Relaxed surfaces of MoB2 (P6/mmm)

Miller indices refer to the conventional cell with roughly a = 3.0 Å, c = 3.3 Å. A slab's termination, or an adsorbate's site, needn't be the most stable one. Unless it was free, the lattice is the bulk crystal's, which may come from another functional.

A (10-11) slab (10 B and 5 Mo atoms), relaxed in RPBE:
15
Lattice="3.0425 0 0 1.5212 4.2567 0 0 0 23.5474" pbc="T T F"
B 1.521 1.14 7.352
B 3.042 0.495 7.507
Mo 3.042 2.968 7.832
B 1.521 3.601 9.372
Mo 1.521 1.124 9.784
B 3.042 2.971 10.035
B 3.042 1.774 11.412
Mo 1.521 3.621 11.774
B 1.521 1.21 12.135
B 1.521 0.014 13.513
Mo 3.042 1.861 13.764
B 1.521 3.641 14.176
Mo 1.521 0.017 15.715
B 1.521 2.489 16.041
B 3.042 1.844 16.196

A (10-11) slab with C added as an adsorbate (30 B, 1 C and 15 Mo atoms), relaxed in RPBE with the first 24 atoms held:
46
Lattice="4.5637 4.2567 0 -4.5637 4.2567 0 0 0 23.5474" pbc="T T F"
B -3.042 5.397 6.102
B 0 5.397 6.102
B 3.042 5.397 6.102
B 0 0.495 6.257
B -1.521 4.752 6.257
B 1.521 4.752 6.257
Mo -3.042 2.968 6.582
Mo 0 2.968 6.582
Mo 3.042 2.968 6.582
B -1.521 3.601 8.122
B 1.521 3.601 8.122
B 0 7.857 8.122
Mo -3.042 5.38 8.534
Mo 0 5.38 8.534
Mo 3.042 5.38 8.534
B -3.042 2.971 8.785
B 0 2.971 8.785
B 3.042 2.971 8.785
B 0 1.774 10.162
B -1.521 6.031 10.162
B 1.521 6.031 10.162
Mo -1.521 3.621 10.524
Mo 1.521 3.621 10.524
Mo 0 7.877 10.524
B -3.037 5.455 10.87
B -0.005 5.454 10.869
B 3.042 5.474 10.89
B 3.042 4.232 12.247
B -3.055 4.277 12.249
B 0.012 4.276 12.247
Mo -0.014 1.86 12.534
Mo -1.521 6.079 12.485
Mo 1.535 6.118 12.535
B 1.525 3.642 12.933
B -1.521 3.68 12.919
B -0.004 7.9 12.935
B -1.521 2.584 14.306
Mo 0.034 4.382 14.45
Mo 3.041 4.144 14.469
Mo -3.076 4.382 14.452
B 1.462 2.476 14.916
B -1.52 6.13 14.923
B 0.061 6.735 14.909
B -0.111 1.888 15.205
B 1.633 6.144 15.204
C -1.521 1.768 15.766

A (10-11) slab with C added as an adsorbate (30 B, 1 C and 15 Mo atoms), relaxed in RPBE with the first 24 atoms held:
46
Lattice="4.5637 4.2567 0 -4.5637 4.2567 0 0 0 23.5474" pbc="T T F"
B -3.042 5.397 6.102
B 0 5.397 6.102
B 3.042 5.397 6.102
B 0 0.495 6.257
B -1.521 4.752 6.257
B 1.521 4.752 6.257
Mo -3.042 2.968 6.582
Mo 0 2.968 6.582
Mo 3.042 2.968 6.582
B -1.521 3.601 8.122
B 1.521 3.601 8.122
B 0 7.857 8.122
Mo -3.042 5.38 8.534
Mo 0 5.38 8.534
Mo 3.042 5.38 8.534
B -3.042 2.971 8.785
B 0 2.971 8.785
B 3.042 2.971 8.785
B 0 1.774 10.162
B -1.521 6.031 10.162
B 1.521 6.031 10.162
Mo -1.521 3.621 10.524
Mo 1.521 3.621 10.524
Mo 0 7.877 10.524
B -3.041 5.473 10.881
B -0.001 5.473 10.881
B 3.042 5.461 10.875
B -3.05 4.282 12.236
B 0.007 4.282 12.236
B 3.042 4.303 12.259
Mo 0.018 1.879 12.521
Mo -1.521 6.137 12.536
Mo 1.504 6.136 12.521
B -1.521 3.709 12.919
B 1.525 3.658 12.921
B -0.004 7.915 12.921
B 1.499 2.589 14.467
Mo 3.042 4.326 14.462
B 0.022 6.846 14.467
Mo -2.941 4.278 14.551
Mo -0.102 4.278 14.551
B 0.038 1.868 14.92
B -1.521 2.399 14.858
B 1.484 6.124 14.92
B -1.521 6.349 15.169
C -1.521 4.994 15.87

A (10-11) slab with O added as an adsorbate (30 B, 15 Mo and 1 O atoms), relaxed in RPBE with the first 24 atoms held:
46
Lattice="4.5637 4.2567 0 -4.5637 4.2567 0 0 0 23.5474" pbc="T T F"
B -3.042 5.397 6.102
B 0 5.397 6.102
B 3.042 5.397 6.102
B 0 0.495 6.257
B -1.521 4.752 6.257
B 1.521 4.752 6.257
Mo -3.042 2.968 6.582
Mo 0 2.968 6.582
Mo 3.042 2.968 6.582
B -1.521 3.601 8.122
B 1.521 3.601 8.122
B 0 7.857 8.122
Mo -3.042 5.38 8.534
Mo 0 5.38 8.534
Mo 3.042 5.38 8.534
B -3.042 2.971 8.785
B 0 2.971 8.785
B 3.042 2.971 8.785
B 0 1.774 10.162
B -1.521 6.031 10.162
B 1.521 6.031 10.162
Mo -1.521 3.621 10.524
Mo 1.521 3.621 10.524
Mo 0 7.877 10.524
B -3.038 5.479 10.882
B 0 5.453 10.873
B 3.038 5.479 10.882
B -3.033 4.298 12.247
B 3.033 4.298 12.247
B 0 4.318 12.276
Mo 0 1.905 12.524
Mo -1.52 6.15 12.518
Mo 1.52 6.149 12.518
B -1.52 3.669 12.928
B 1.52 3.669 12.928
B 0 7.962 12.884
B -1.545 2.576 14.435
B 1.546 2.575 14.434
Mo -3.149 4.234 14.488
Mo 3.149 4.236 14.488
Mo 0 4.366 14.478
B -1.556 6.099 14.918
B 1.558 6.098 14.919
B 0.001 6.649 14.953
B 0.001 2.054 15.103
O 0.001 0.901 15.922

A (10-11) slab (30 B and 15 Mo atoms), relaxed in RPBE with the first 24 atoms held:
45
Lattice="4.5637 4.2567 0 -4.5637 4.2567 0 0 0 23.5474" pbc="T T F"
B -3.042 5.397 6.102
B 0 5.397 6.102
B 3.042 5.397 6.102
B 0 0.495 6.257
B -1.521 4.752 6.257
B 1.521 4.752 6.257
Mo -3.042 2.968 6.582
Mo 0 2.968 6.582
Mo 3.042 2.968 6.582
B -1.521 3.601 8.122
B 1.521 3.601 8.122
B 0 7.857 8.122
Mo -3.042 5.38 8.534
Mo 0 5.38 8.534
Mo 3.042 5.38 8.534
B -3.042 2.971 8.785
B 0 2.971 8.785
B 3.042 2.971 8.785
B 0 1.774 10.162
B -1.521 6.031 10.162
B 1.521 6.031 10.162
Mo -1.521 3.621 10.524
Mo 1.521 3.621 10.524
Mo 0 7.877 10.524
B -3.042 5.466 10.884
B 0 5.465 10.885
B 3.042 5.466 10.884
B -3.042 4.269 12.264
B 0 4.27 12.261
B 3.042 4.269 12.264
Mo 0 1.86 12.513
Mo -1.521 6.116 12.513
Mo 1.521 6.116 12.513
B -1.521 3.639 12.925
B 1.521 3.638 12.925
B 0 7.895 12.927
Mo -3.041 4.268 14.465
Mo 0 4.272 14.463
Mo 3.042 4.27 14.464
B -1.521 2.483 14.791
B 1.522 2.482 14.791
B 0.001 6.742 14.794
B 0.001 1.84 14.948
B -1.519 6.098 14.946
B 1.521 6.097 14.947
